Relaxed structures: Pt(111) on ZrO2(101) (tetragonal zirconia structure)

The metal film is strained to fit the substrate, and the learned potential PET-MAD placed it. DFT then relaxed the substrate's upper half and the film's two nearest planes, with the rest of the film rigid.

The substrate's slab alone (24 O and 12 Zr atoms), relaxed in r2SCAN+rVV10:
36
Lattice="0 -7.187 0 6.3211 -3.5935 0 0 0 27.7111" pbc="T T F"
O 5.3 -8.796 5.5
O 5.3 -5.202 5.5
O 1.806 -7.143 5.751
O 1.806 -3.549 5.751
Zr 0.832 -5.314 6.36
Zr 0.832 -1.721 6.36
Zr 4.074 -7.261 6.455
Zr 4.074 -3.667 6.455
O 3.239 -8.99 7.049
O 3.239 -5.397 7.049
O 5.955 -7.078 7.276
O 5.955 -3.484 7.276
O 1.065 -5.293 8.438
O 1.065 -1.7 8.438
O 3.822 -7.187 8.737
O 3.822 -3.594 8.737
Zr 6.129 -7.187 9.327
Zr 2.968 -5.39 9.327
Zr 6.129 -3.594 9.327
Zr 2.968 -1.797 9.327
O 5.237 -8.98 9.935
O 5.237 -5.387 9.935
O 1.702 -7.09 10.213
O 1.702 -3.496 10.213
O 3.123 -8.877 11.379
O 3.123 -5.284 11.379
O 5.86 -7.188 11.605
O 5.86 -3.595 11.605
Zr 5.006 -9.043 12.194
Zr 5.006 -5.45 12.194
Zr 1.926 -7.122 12.296
Zr 1.926 -3.528 12.296
O 0.958 -5.35 12.909
O 0.958 -1.756 12.909
O 3.789 -7.02 13.143
O 3.789 -3.426 13.143

The strained film alone (28 Pt atoms), relaxed in r2SCAN+rVV10:
28
Lattice="0 -7.187 0 6.3211 -3.5935 0 0 0 27.7111" pbc="T T F"
Pt 6.075 -7.588 15.353
Pt 3.366 -7.075 15.353
Pt 0.657 -6.562 15.353
Pt 5.172 -5.021 15.353
Pt 2.463 -4.508 15.353
Pt 4.269 -2.455 15.353
Pt 1.56 -1.941 15.353
Pt 4.563 -8.095 17.659
Pt 1.854 -7.582 17.659
Pt 3.66 -5.528 17.659
Pt 0.951 -5.015 17.659
Pt 5.466 -3.475 17.659
Pt 2.757 -2.962 17.659
Pt 0.048 -2.448 17.659
Pt 5.77 -9.125 19.946
Pt 3.061 -8.612 19.946
Pt 4.867 -6.558 19.946
Pt 2.158 -6.045 19.946
Pt 3.964 -3.991 19.946
Pt 1.255 -3.478 19.946
Pt 0.352 -0.911 19.946
Pt 6.071 -7.585 22.212
Pt 3.362 -7.072 22.212
Pt 0.653 -6.558 22.212
Pt 5.168 -5.018 22.212
Pt 2.459 -4.505 22.212
Pt 4.265 -2.451 22.212
Pt 1.556 -1.938 22.212
